Relaxed structures: amorphous Co50Fe37B7Ta6

A learned potential made each cell by melting and quenching, and DFT then relaxed it at 0 K.

A cell of the glass, with its volume free (B7Co49Fe36Ta6), relaxed in r2SCAN:
98
Lattice="10.3718 0 0 0 10.3718 0 0 0 10.3718" pbc="T T T"
Co 5.862 10.074 0.302
Co 4.899 7.846 0.441
Fe 0.445 3.525 0.515
Fe 5.894 5.259 0.755
Co 3.123 3.691 0.951
Co 7.86 3.731 1.023
Fe 3.581 6.05 0.986
Fe 9.51 1.417 1.089
Ta 1.808 7.809 1.09
Co 9.976 5.545 1.312
B 6.795 7.096 1.263
Fe 8.914 7.701 1.386
Fe 0.024 9.509 1.444
Co 7.931 9.937 1.351
Ta 4.266 1.398 1.468
Co 2.124 -0.001 1.58
Fe 6.869 1.856 1.827
B 6.083 8.587 1.869
Co 1.59 2.346 2.224
Co 1.496 4.821 2.412
Co 5.337 3.908 2.508
Fe 7.73 5.545 2.568
Co 4.118 8.994 2.599
Co 9.571 3.15 2.676
B 3.642 5.026 2.758
Co 5.208 6.651 2.777
Co 2.681 6.775 3.135
Co 0.178 7.096 3.239
Fe 6.514 10.107 3.198
Co 0.471 0.69 3.266
Fe 7.465 7.831 3.283
Co 8.369 1.198 3.442
Co 1.646 8.979 3.522
Co 2.954 0.786 3.634
Co 9.276 9.255 3.56
Co 5.394 1.789 3.73
Fe 3.311 3.18 3.735
Co 7.31 3.509 3.845
Co 9.61 5.008 4.053
B 4.738 10.293 4.183
B 3.906 7.56 4.337
Co 0.843 2.852 4.445
Co 5.625 8.421 4.643
Co 1.643 5.133 4.685
Fe 4.063 5.457 4.837
Co 6.457 6.169 4.876
Co 3.32 9.3 5.174
Fe 9.742 0.714 5.312
Co 5.441 3.608 5.319
Co 7.006 1.347 5.401
Co 8.992 2.923 5.352
Ta 9.098 7.048 5.421
Co 2.046 7.239 5.487
Co 0.472 8.982 5.497
Fe 7.78 9.488 5.472
Co 1.721 0.836 5.649
Ta 4.174 1.405 5.969
Co 2.572 3.391 6.089
Co 7.71 4.744 6.127
Fe 0.021 4.897 6.366
Fe 4.286 7.383 6.52
Co 5.468 9.812 6.454
Fe 0.501 2.47 6.898
Fe 6.725 7.615 6.929
Fe 5.519 5.188 7.06
Fe 8.645 1.017 7.331
Co 6.522 2.452 7.328
Ta 2.652 5.502 7.356
Fe 2.791 9.448 7.432
Co 9.017 8.67 7.53
Co 0.38 10.32 7.469
Fe 0.728 7.395 7.589
Fe 8.762 3.427 7.748
Fe 4.323 3.181 7.797
Fe 8.515 6.247 7.893
Co 2.461 1.34 8.072
Co 6.998 9.965 8.115
Co 5.035 8.773 8.528
Co 4.946 0.945 8.698
Fe 2.001 3.526 8.847
Fe 10.278 4.907 8.81
Co 6.961 4.314 8.945
Fe 5.835 6.568 8.997
Fe 10.269 1.838 9.11
Fe 3.059 7.442 9.055
Fe 4.156 4.818 9.396
Ta 7.49 1.651 9.631
B 3.68 2.415 9.636
Fe 1.165 9.662 9.553
Fe 9.113 9.877 9.602
Co 10.111 7.504 9.712
Co 7.431 8.157 9.661
B 8.993 3.526 9.793
Fe 1.677 5.613 10.079
Fe 3.521 9.76 10.104
Fe 8.115 5.916 10.268
Co 1.925 1.603 10.367
Co 5.516 2.994 10.358

A cell of the glass, with its volume free (B7Co51Fe38Ta6), relaxed in r2SCAN:
102
Lattice="10.5249 0 0 0 10.5249 0 0 0 10.5249" pbc="T T T"
Fe 8.806 0.086 0.086
Fe 10.185 4.266 0.066
Fe 3.233 4.204 0.479
Ta 3.959 8.7 0.494
Co 7.971 8.131 0.625
Co 2.595 0.311 0.742
Co 1.269 2.44 0.796
Co 7.986 4.024 0.813
Co 9.356 2.097 1.038
Fe 1.361 8.284 0.974
Fe 6.379 9.748 0.969
Fe 6.623 1.63 1.053
Fe 3.969 2.249 1.229
Co 1.65 5.781 1.174
Co 7.005 6.108 1.18
Co 4.493 6.23 1.151
Fe 9.64 6.378 1.415
B 5.931 7.719 1.392
Fe 0.427 0.179 1.614
Ta 5.7 4.103 1.866
Fe 9.639 8.754 2.065
Co 4.587 0.295 2.193
B 1.731 3.796 2.226
Co 10.165 4.099 2.35
Fe 8.397 0.221 2.495
Fe 7.786 2.619 2.936
Fe 3.095 6.986 2.896
Fe 7.501 7.783 2.928
Co 2.575 9.437 2.889
Co 2.409 1.758 2.996
Fe 7.998 5.179 3.044
Fe 5.114 8.762 3.034
Co 10.48 1.95 3.129
Fe 3.49 4.574 3.117
B 1.333 5.37 3.081
Co 0.787 7.448 3.109
Co 5.652 6.397 3.519
Co 5.208 2.268 3.617
Co 0.423 9.885 3.859
Co 6.437 0.081 3.958
Co 10.012 5.866 3.979
Co 1.138 3.754 4.316
Co 3.689 0.386 4.416
Fe 8.721 9.073 4.446
Co 8.962 1.068 4.606
Fe 6.285 4.315 4.589
B 1.889 8.197 4.554
Fe 9.019 3.628 4.692
Co 3.874 8.096 4.84
Fe 3.304 3.064 5.007
Fe 1.961 5.924 5.113
Co 1.091 1.49 5.171
Co 8.104 6.406 5.233
Co 7.085 2.206 5.289
Co 4.298 5.522 5.32
Fe 6.357 8.162 5.271
B 5.169 1.22 5.602
Co 0.181 7.709 5.666
Fe 2.031 9.881 5.796
B 6.196 6.094 5.881
Co 10.27 5.013 6.077
Fe 10.042 10.309 6.119
Co 4.589 9.803 6.314
Co 5.235 3.1 6.463
Co 3.124 1.43 6.63
Ta 7.118 10.417 6.551
Fe 8.595 8.504 6.71
Fe 9.442 2.269 6.797
Fe 2.567 7.831 6.817
Co 1.208 3.229 6.851
B 3.369 5.876 7.012
Ta 7.752 4.491 7.12
Co 4.869 7.501 7.141
Co 1.078 0.838 7.557
Co 7.162 2.096 7.609
Fe 5.318 5.206 7.622
Co 1.421 5.877 7.555
Co 7.08 6.97 7.597
Fe 3.312 3.804 7.69
Fe 9.551 6.642 7.679
Fe 0.455 8.867 7.772
Fe 4.99 1.073 7.86
Co 9.203 0.21 8.314
Co 10.024 4.364 8.29
Co 3.012 10.074 8.335
Co 5.378 9.261 8.644
Fe 7.804 8.84 8.965
Fe 0.084 2.214 9.17
Co 6.879 0.597 9.331
Co 2.723 1.951 9.282
Co 1.657 4.16 9.335
Ta 3.547 6.154 9.304
Co 2.108 8.194 9.266
Co 8.299 2.728 9.447
Ta 5.372 3.035 9.475
Co 6.574 5.054 9.582
Co 8.639 6.092 9.746
Fe 0.578 6.412 9.695
Fe 0.851 10.477 9.746
Fe 5.986 7.305 9.79
Co 10.02 8.503 9.986
Co 4.654 0.543 10.175

A cell of the glass, with its volume free (B7Co49Fe36Ta6), relaxed in r2SCAN:
98
Lattice="10.3671 0 0 0 10.3671 0 0 0 10.3671" pbc="T T T"
Co 7.825 0.092 0.104
Co 5.066 2.699 0.145
B 9.351 1.202 0.406
Co 9.049 4.5 0.541
Fe 2.924 5.727 0.468
Fe 8.922 8.419 0.59
Co 2.266 9.583 0.769
Co 0.927 4.04 1.248
Fe 5.211 4.769 1.168
Co 5.975 0.976 1.317
Co 0.871 1.277 1.347
Co 7.661 6.218 1.32
Co 0.056 6.447 1.419
Fe 5.181 7.202 1.368
Co 4.358 9.436 1.673
Fe 3.248 1.281 1.937
Co 9.359 2.556 1.874
Co 3.161 3.69 1.952
Fe 7.208 3.664 2.022
Fe 2.687 7.576 1.996
Co 0.436 9.026 1.965
Co 6.792 8.963 2.024
Fe 8.888 0.074 2.333
Co 4.037 5.751 2.945
Co 1.589 5.463 2.967
Ta 8.755 7.606 3.148
Ta 9.394 4.838 3.219
B 0.929 7.53 3.229
Fe 7.226 1.491 3.347
Fe 6.499 5.982 3.309
Fe 1.241 3.037 3.369
Ta 5.037 2.937 3.458
Co 5.083 0.3 3.551
Fe 0.568 0.84 3.567
Fe 4.864 7.958 3.81
Ta 2.61 9.403 3.897
Co 9.187 2.553 4.137
Fe 7.343 9.307 4.321
Co 2.911 1.593 4.364
Co 10.236 9.116 4.358
Co 3.139 4.19 4.458
Fe 7.099 4.034 4.58
Co 2.613 6.785 4.585
Co 0.155 6.736 4.885
B 6.547 0.64 5.074
Co 4.989 5.727 5.163
Co 8.915 0.533 5.281
Fe 0.934 4.504 5.297
Co 8.322 5.975 5.267
B 1.05 0.005 5.37
Co 6.508 7.449 5.646
Co 5.104 9.525 5.592
Co 0.583 1.936 5.895
Fe 4.924 1.454 6.077
Co 7.244 2.254 6.096
Fe 9.168 3.66 6.165
Co 8.947 8.242 6.156
Co 1.369 8.432 6.171
Co 5.028 3.737 6.304
B 1.538 6.42 6.329
Fe 2.747 0.21 6.448
Co 2.724 2.84 6.425
Fe 3.097 5.133 6.64
Ta 3.737 7.807 6.621
Co 7.057 4.796 6.848
Co 7.217 10.144 6.78
Fe 10.313 10.083 7.119
Co 10.081 5.839 7.174
Fe 0.909 3.723 7.725
Co 7.796 6.78 7.663
Co 6.025 8.42 7.794
Co 5.249 6.08 7.852
Co 4.45 10.052 7.941
Ta 8.916 1.568 8.087
Fe 1.507 1.427 8.181
Co 4.004 2.09 8.206
Co 6.273 3.082 8.217
Co 2.153 6.606 8.306
Co 10.274 7.924 8.253
Fe 8.844 4.209 8.524
Fe 2.097 9.352 8.525
Fe 8.231 9.085 8.624
Fe 6.285 0.885 8.765
Fe 3.911 4.384 8.925
Fe 0.748 5.241 9.621
Fe 8.985 6.486 9.616
Fe 3.851 7.907 9.581
Fe 6.753 4.831 9.695
Co 6.608 7.217 9.783
Co 0.049 10.192 9.773
Fe 0.08 2.682 9.859
B 4.868 6.056 9.887
Co 3.929 0.549 10.038
B 1.883 0.83 10.065
Fe 5.81 9.31 10.125
Co 2.557 2.825 10.154
Fe 1.143 7.751 10.226
Fe 7.671 2.515 10.271

A cell of the glass, with its volume free (B7Co51Fe38Ta6), relaxed in r2SCAN:
102
Lattice="10.5224 0 0 0 10.5224 0 0 0 10.5224" pbc="T T T"
Co 7.332 4.322 0.072
Co 5.612 2.883 0.184
Fe 9.232 5.678 0.216
Fe 3.52 9.401 0.226
Fe 5.382 8.072 0.269
Fe 1.094 9.127 0.307
Fe 6.174 0.416 0.397
Fe 9.441 3.021 0.435
Co 4.014 1.34 0.503
B 8.581 0.894 0.93
Fe 6.986 6.474 1.013
Fe 1.671 2.749 1.103
Fe 0.778 6.866 1.113
Co 0.248 0.945 1.213
Co 2.744 5.196 1.421
B 4.472 6.417 1.374
Co 9.386 9.511 1.612
Co 7.351 2.462 1.722
Co 5.449 4.663 1.69
Co 7.169 8.828 1.743
Fe 0.13 4.667 1.81
Fe 2.727 0.317 2.032
Co 3.745 3.117 2.017
Co 4.91 9.776 2.127
B 0.892 9.954 2.307
Fe 7.993 4.639 2.418
Fe 8.971 6.945 2.417
Ta 2.921 7.932 2.382
Co 5.326 1.528 2.604
Co 7.707 0.458 2.83
Fe 9.829 2.531 2.783
Ta 5.846 7.162 3.15
Fe 0.25 8.282 3.258
Co 1.659 3.79 3.376
Fe 1.248 6.077 3.432
Co 9.868 0.154 3.597
Fe 1.424 1.485 3.598
Fe 3.722 5.362 3.58
Fe 5.935 4.181 3.842
Co 9.757 4.863 3.929
Co 8.271 8.611 4.015
Co 6.078 9.866 4.067
Co 3.644 2.663 4.202
Co 1.781 9.72 4.168
Co 4.201 8.454 4.485
Fe 3.834 0.318 4.635
Ta 8.19 2.932 4.654
Fe 5.976 1.673 4.812
Fe 7.566 5.985 4.817
Co 9.909 6.938 4.872
Fe 2.257 7.215 5.23
Co 7.93 0.157 5.303
Co 0.32 3.36 5.284
B 4.527 4.01 5.39
B 0.67 5.403 5.526
Co 10.176 1.164 5.579
Co 2.559 4.507 5.724
Co 6.445 8.147 5.652
Fe 10.061 9.261 5.654
Co 2.096 1.636 5.844
Ta 4.807 6.24 5.843
Fe 6.493 3.932 6.166
Co 9.076 5.042 6.34
Co 1.788 9.283 6.352
Co 4.362 2.291 6.481
Co 8.521 7.712 6.645
Fe 5.56 10.396 6.584
Co 4.002 8.589 6.807
Co 0.564 7.061 6.879
Co 6.872 1.762 7.088
B 0.647 2.47 7.058
Fe 9.076 2.54 7.183
Co 3.259 0.35 7.385
Co 0.601 4.501 7.449
Fe 6.984 5.894 7.479
Fe 0.663 0.414 7.578
Co 8.478 10.467 7.571
Co 4.523 4.481 7.676
Fe 2.639 5.976 7.782
Fe 2.525 2.987 7.938
Fe 6.678 8.694 7.952
Co 10.115 8.856 8.23
Co 9.383 6.393 8.378
Fe 4.823 7.161 8.406
Co 6.513 3.67 8.537
B 6.595 0.284 8.585
Fe 2.405 8.742 8.6
Co 4.944 1.754 8.725
Co 8.909 4.19 8.836
Co 4.779 9.892 8.955
Co 0.194 2.401 9.055
Co 0.874 7.026 9.259
Co 7.368 7.007 9.404
Fe 7.807 1.784 9.498
Fe 9.762 0.271 9.749
Ta 2.129 0.847 9.67
Ta 1.102 4.655 9.909
Co 3.491 3.674 9.975
Co 5.11 5.447 9.96
Fe 7.736 9.521 9.976
Fe 3.014 6.914 10.287
Co 9.432 7.986 10.439
